Relaxed structures from a DFT study of a Si dangling bond (backed by three O) near the interface of SiO2 on Si(110) (model 2)

They can include metastable forms and reference structures, such as a clean host or a free molecule. Learned potentials proposed many of the starting structures, and made any amorphous part.

A periodic cell (H7O146Si306, charge -1), relaxed in HSE06:
459
Lattice="10.8886 11.5491 0 -10.8886 11.5491 0 0.126 0.4346 30.8014" pbc="T T T"
O 0.718 4.473 0.537
O -1.493 5.93 0.487
Si 4.145 6.39 0.458
O -1.352 10.394 0.52
O 9.532 10.398 0.517
O 0.72 16.022 0.536
O -1.493 17.476 0.483
Si 4.146 17.94 0.456
O -5.292 7.039 0.794
O 5.594 7.043 0.794
H 0.564 7.711 0.847
O -5.075 11.8 0.827
O 5.807 11.812 0.833
H 0.566 19.262 0.846
O -3.423 8.909 1.184
O 7.463 8.911 1.182
Si -2.444 10.105 1.71
Si 8.444 10.106 1.708
Si -9.561 11.657 1.695
Si 1.325 11.662 1.7
Si -8.194 13.619 1.656
Si 2.694 13.621 1.657
Si -2.725 13.82 1.743
Si 8.164 13.821 1.743
Si -2.53 5.872 1.783
Si -4.12 7.566 1.792
Si 6.769 7.566 1.791
Si -4.109 15.653 1.78
Si 6.781 15.655 1.779
Si -2.53 17.419 1.779
Si 1.49 4.084 1.922
Si -8.269 9.709 1.941
Si 2.614 9.71 1.938
Si 1.49 15.637 1.922
Si -3.94 11.87 2.002
Si 6.949 11.872 2.006
Si 1.318 7.798 2.13
Si 1.319 19.35 2.13
Si 2.786 5.984 2.252
Si 2.787 17.536 2.251
Si -6.788 13.64 3.631
Si 4.102 13.642 3.632
Si 0.033 0.174 3.681
Si -1.321 2.121 3.674
Si -6.725 9.788 3.73
Si 4.164 9.787 3.727
Si 0.031 11.725 3.686
Si -1.323 13.671 3.675
Si 5.471 15.581 3.749
Si 0.072 4.007 3.802
Si -1.344 5.881 3.811
Si -5.324 7.881 3.821
Si 5.564 7.88 3.82
Si -1.332 9.792 3.772
Si -5.381 11.742 3.837
Si 5.506 11.742 3.839
Si -5.418 15.579 3.751
Si 0.071 15.557 3.801
Si -1.345 17.431 3.808
Si -1.333 21.342 3.77
Si -0.067 7.83 3.938
Si -0.068 19.38 3.937
Si 4.205 5.977 4.035
Si 4.205 17.527 4.035
Si -9.483 11.728 5.614
Si 1.407 11.729 5.617
Si -8.103 13.639 5.62
Si -2.668 13.646 5.64
Si 2.785 13.64 5.62
Si 8.221 13.645 5.639
Si 1.427 4.006 5.723
Si -2.721 5.912 5.703
Si -4.008 7.888 5.738
Si 6.88 7.888 5.737
Si -8.107 9.801 5.656
Si -2.687 9.83 5.698
Si 2.781 9.8 5.655
Si 8.201 9.829 5.696
Si -4.066 15.534 5.686
Si 6.823 15.535 5.685
Si 1.427 15.556 5.723
Si -2.722 17.461 5.701
Si 2.757 5.946 5.843
Si 1.408 7.876 5.756
Si -4.053 11.743 5.756
Si 6.836 11.742 5.757
Si 2.757 17.497 5.843
Si 1.407 19.426 5.754
Si 0.062 0.179 7.565
Si -1.313 2.094 7.575
Si 0.048 4.013 7.631
Si -1.318 5.935 7.601
Si -5.405 7.877 7.633
Si 0.033 7.876 7.644
Si 5.484 7.876 7.632
Si -6.771 9.801 7.607
Si -1.31 9.814 7.607
Si 4.117 9.801 7.606
Si 0.062 11.728 7.567
Si -6.781 13.638 7.591
Si -1.313 13.643 7.575
Si 4.108 13.639 7.592
Si -5.415 15.553 7.625
Si 0.048 15.563 7.631
Si 5.474 15.554 7.624
Si -1.319 17.485 7.598
Si 0.033 19.425 7.643
Si -1.31 21.363 7.606
Si 4.134 5.942 7.718
Si -5.412 11.727 7.658
Si 5.476 11.727 7.658
Si 4.134 17.492 7.718
Si -2.681 5.938 9.521
Si -4.034 7.873 9.538
Si 6.855 7.872 9.537
Si -8.133 9.798 9.53
Si -2.677 9.802 9.53
Si 2.755 9.798 9.529
Si 8.211 9.802 9.528
Si -9.491 11.725 9.506
Si 1.398 11.725 9.507
Si -8.133 13.648 9.529
Si -2.675 13.645 9.506
Si 2.756 13.649 9.531
Si 8.213 13.645 9.505
Si -4.042 15.561 9.542
Si 6.846 15.562 9.542
Si -2.681 17.486 9.518
Si 1.397 4.021 9.566
Si 2.758 5.944 9.612
Si 1.397 7.869 9.552
Si -4.04 11.724 9.558
Si 6.849 11.724 9.559
Si 1.397 15.571 9.566
Si 2.758 17.494 9.612
Si 1.397 19.419 9.551
Si -1.325 2.107 11.43
Si -1.329 5.94 11.448
Si -5.41 7.868 11.448
Si 5.479 7.867 11.447
Si 0.029 11.727 11.424
Si 10.917 11.726 11.422
Si -1.324 13.657 11.431
Si -1.329 17.489 11.444
Si 0.045 4.019 11.497
Si 4.127 5.937 11.517
Si 0.033 7.864 11.452
Si -6.765 9.797 11.451
Si -1.324 9.794 11.455
Si 4.124 9.796 11.45
Si -5.409 11.726 11.466
Si 5.479 11.726 11.466
Si -6.765 13.649 11.459
Si 4.124 13.65 11.461
Si -5.398 15.569 11.482
Si 0.046 15.568 11.496
Si 5.49 15.57 11.482
Si 4.127 17.487 11.517
Si 0.032 19.414 11.45
Si -1.325 21.344 11.453
Si 1.418 7.843 13.343
Si -9.48 11.723 13.323
Si 1.409 11.722 13.325
Si -2.693 13.672 13.342
Si 8.195 13.672 13.342
Si 1.418 19.395 13.34
Si 1.412 3.999 13.436
Si 2.775 5.92 13.445
Si -2.694 5.956 13.364
Si -4.076 7.875 13.373
Si 6.812 7.875 13.371
Si -8.137 9.794 13.366
Si -2.714 9.802 13.36
Si 2.751 9.792 13.365
Si 8.173 9.802 13.358
Si -4.041 11.745 13.371
Si 6.847 11.745 13.372
Si -8.102 13.63 13.404
Si 2.786 13.63 13.406
Si 1.412 15.55 13.436
Si -4.066 15.585 13.433
Si 6.823 15.586 13.433
Si -2.695 17.504 13.358
Si 2.774 17.472 13.444
Si -1.339 2.101 15.247
Si 0.058 7.877 15.23
Si -1.307 9.78 15.235
Si 0.032 11.724 15.215
Si -1.341 13.648 15.249
Si 0.058 19.428 15.227
Si -1.307 21.332 15.231
Si 0.035 23.274 15.216
Si -1.31 5.921 15.26
Si -5.475 7.89 15.275
Si 5.411 7.886 15.272
Si -6.786 9.865 15.295
Si 4.103 9.862 15.293
Si -5.353 11.699 15.312
Si 5.534 11.698 15.312
Si -1.308 17.472 15.252
Si 0.045 4.005 15.365
Si 4.069 5.936 15.423
Si -6.757 13.63 15.36
Si 4.135 13.633 15.362
Si -5.421 15.559 15.398
Si 0.043 15.553 15.363
Si 5.466 15.565 15.397
Si 4.069 17.49 15.421
Si -2.748 5.829 17.112
Si -4.054 7.782 17.12
Si 6.833 7.778 17.115
Si 1.47 8.081 17.091
Si -2.752 17.372 17.096
Si 1.469 19.641 17.087
Si -2.519 9.59 17.235
Si 8.368 9.586 17.23
Si -3.94 11.558 17.21
Si 6.956 11.562 17.204
Si -9.582 11.901 17.181
Si 1.305 11.897 17.179
Si -2.706 13.529 17.159
Si 8.181 13.538 17.155
Si 2.637 6.034 17.341
Si -8.072 9.992 17.269
Si 2.811 9.987 17.264
Si -8.141 13.738 17.286
Si 2.737 13.74 17.282
Si 2.632 17.592 17.335
Si 1.303 4.074 17.392
Si -4.129 15.453 17.388
Si 6.758 15.461 17.387
Si 1.301 15.631 17.391
O 0.104 0.614 18.3
O 0.119 12.163 18.313
O -1.38 9.301 18.427
O -1.387 20.845 18.424
Si -1.063 1.66 18.793
Si 0.005 8.485 18.819
Si -1.062 13.202 18.799
Si 0.002 20.035 18.815
Si -5.395 7.772 19.04
Si 5.495 7.76 19.036
Si -1.492 17.354 19.039
Si -1.49 5.804 19.062
Si 4.32 9.809 19.136
Si -5.295 11.811 19.102
Si 5.596 11.801 19.091
O -0.297 6.936 19.188
Si -6.571 9.819 19.15
O -0.294 18.479 19.166
Si -0.221 3.789 19.264
Si 3.965 5.975 19.284
Si -6.908 13.508 19.289
Si 3.993 13.511 19.275
Si -0.231 15.34 19.256
Si 3.951 17.545 19.281
Si -5.59 15.556 19.374
Si 5.287 15.575 19.371
O 0.841 9.216 20.013
O 0.823 20.758 20.017
O 9.191 12.535 20.149
O -4.277 7.58 20.227
O 6.616 7.587 20.225
O -1.674 12.531 20.161
O -4.279 12.166 20.348
H -7.386 9.768 20.386
H 3.52 9.777 20.385
O 6.582 12.159 20.369
Si -2.927 6.767 20.624
Si -2.924 18.311 20.604
O -9.403 11.632 20.853
O 1.529 11.62 20.887
O -3.092 14.545 20.901
O 7.769 14.547 20.911
Si -3.008 12.926 20.995
Si 7.865 12.932 20.982
O -1.948 7.926 21.191
Si -8.245 12.759 21.206
Si 2.629 12.799 21.174
O -1.939 19.469 21.171
Si 0.97 10.159 21.333
Si -4.168 15.685 21.313
Si 6.697 15.694 21.314
Si 0.959 21.725 21.324
Si 0.713 3.723 21.427
O 1.443 5.167 21.395
Si 2.883 5.886 21.426
Si 0.694 15.297 21.422
O 1.436 16.731 21.402
Si 2.861 17.482 21.421
O 1.788 2.537 21.598
O -3.433 5.56 21.595
O 1.78 14.105 21.596
O -3.408 17.107 21.578
O -0.543 21.668 21.947
O -0.524 10.111 21.955
O 2.601 7.265 22.197
Si -1.804 9.152 22.234
O 2.568 18.852 22.192
Si -1.794 20.683 22.218
O 3.851 4.957 22.319
O -3.16 10.015 22.272
O 7.725 9.997 22.267
O -7.273 12.224 22.337
O 3.849 16.564 22.312
O 3.59 12.327 22.393
O 2.043 9.693 22.464
O -2.954 12.565 22.546
O 7.914 12.567 22.541
O 2.014 21.259 22.463
O -0.281 3.664 22.739
O -0.29 15.221 22.739
O -4.816 15.364 22.772
O 6.026 15.355 22.767
Si 2.808 8.493 23.212
Si 2.807 20.085 23.212
Si -3.581 11.248 23.269
Si 7.352 11.23 23.25
O -6.456 8.567 23.419
O 4.431 8.594 23.438
O -5.139 11.298 23.524
O 5.765 11.282 23.497
Si -5.935 16.289 23.481
Si 4.935 16.323 23.476
O -1.6 8.393 23.625
O -1.617 19.931 23.616
Si 4.406 12.124 23.782
O -5.329 6.189 23.919
O 5.559 6.196 23.859
Si -6.444 12.39 23.865
Si 0.081 3.452 24.311
H 4.778 13.411 24.343
Si 0.058 15.006 24.313
O 1.691 3.546 24.412
Si 5.34 7.68 24.444
O 1.672 15.106 24.417
Si -5.546 7.704 24.455
O -2.673 11.1 24.602
O 8.181 11.103 24.617
O -4.083 8.332 24.688
O 2.2 8.313 24.718
O 6.794 8.334 24.69
O 4.247 15.584 24.745
O 2.196 19.881 24.715
O -6.601 15.639 24.796
O -0.349 1.986 24.858
Si -2.491 8.055 24.912
O -7.413 11.295 24.872
O 3.484 11.335 24.892
O -0.353 13.537 24.862
Si -2.502 19.596 24.907
O 2.487 5.861 25.208
O -2.259 6.503 25.222
O 2.527 17.437 25.192
O -2.273 18.049 25.228
Si 2.779 4.287 25.332
O -0.613 4.523 25.319
Si 2.759 15.863 25.324
O -0.626 16.075 25.323
Si 2.826 7.295 25.828
O -6.435 7.592 25.843
O 4.449 7.553 25.829
Si 2.834 18.88 25.827
O -1.856 9.023 26.043
O -1.859 20.57 26.029
Si -2.219 10.598 26.052
Si 8.677 10.593 26.06
Si -1.228 5.737 26.182
Si -1.237 17.291 26.191
Si -0.638 1.581 26.402
Si -0.647 13.127 26.406
Si -7.541 11.408 26.457
Si 3.349 11.431 26.508
O -0.971 11.537 26.527
O 9.918 11.536 26.515
O -0.047 6.719 26.658
O -0.048 18.269 26.653
O 8.916 13.917 26.84
O 2.536 3.87 26.87
O -1.962 13.93 26.861
O 2.531 15.442 26.864
O -8.848 10.592 27.046
O -3.481 10.611 27.032
O 2.042 10.621 27.045
O 7.414 10.606 27.043
O -7.754 12.921 26.995
O 3.156 12.964 26.952
O -4.444 13.021 27.115
O 6.443 13.018 27.108
H 5.649 6.829 27.186
H -5.228 6.858 27.2
O -6.14 10.926 27.173
O 4.763 10.938 27.151
O -4.096 15.491 27.237
O 6.787 15.486 27.23
O 0.611 2.05 27.333
O -4.295 6.67 27.33
O 0.626 13.591 27.321
O -4.305 18.222 27.348
O 2.303 7.344 27.359
O 2.298 18.892 27.354
O -2.042 5.393 27.545
Si -4.689 11.495 27.569
Si 6.218 11.497 27.584
Si -8.726 14.025 27.604
Si 2.16 14.049 27.597
Si -3.371 14.098 27.621
Si 7.524 14.101 27.616
O -2.043 16.959 27.558
Si -3.626 5.335 27.893
Si 0.763 7.28 27.927
Si -3.629 16.885 27.904
Si 0.76 18.833 27.925
O 0.457 8.827 28.279
O 0.447 20.372 28.286
Si 1.345 21.712 28.443
Si 1.348 10.162 28.45
O 0.398 6.367 29.223
O 0.405 11.208 29.237
O -4.435 11.526 29.16
O 6.452 11.526 29.171
O -2.982 14.03 29.216
O 7.913 14.026 29.207
O -8.399 14.272 29.184
O 2.501 14.272 29.172
O 0.401 17.908 29.217
O 0.386 22.758 29.223
O 2.594 10.007 29.431
O -3.928 5.145 29.484
O -8.327 10.01 29.462
O -3.927 16.695 29.496
O -1.115 4.199 29.854
O 4.028 12.36 29.947
O -1.109 15.744 29.852
O -6.863 12.357 29.959
O -5.775 14.688 29.985
O 5.118 14.689 29.98
Si -7.202 13.922 30.237
Si 3.691 13.926 30.239
O -0.651 1.677 30.259
Si -1.8 2.799 30.294
O 3.464 7.878 30.35
Si -5.517 11.533 30.318
Si 5.369 11.537 30.33
O -0.655 13.223 30.254
Si -1.803 14.348 30.294
O 3.466 19.426 30.347
Si -0.317 5.494 30.395
O 4.516 5.513 30.365
Si -0.316 17.041 30.391
O 4.517 17.061 30.365
O -5.901 9.99 30.524
O 4.988 9.994 30.532
Si -5.079 16.085 30.463
Si 5.813 16.088 30.46
Si -7.419 9.468 30.639
Si 3.469 9.468 30.639
Si -0.07 11.784 30.674
Si 10.819 11.781 30.665
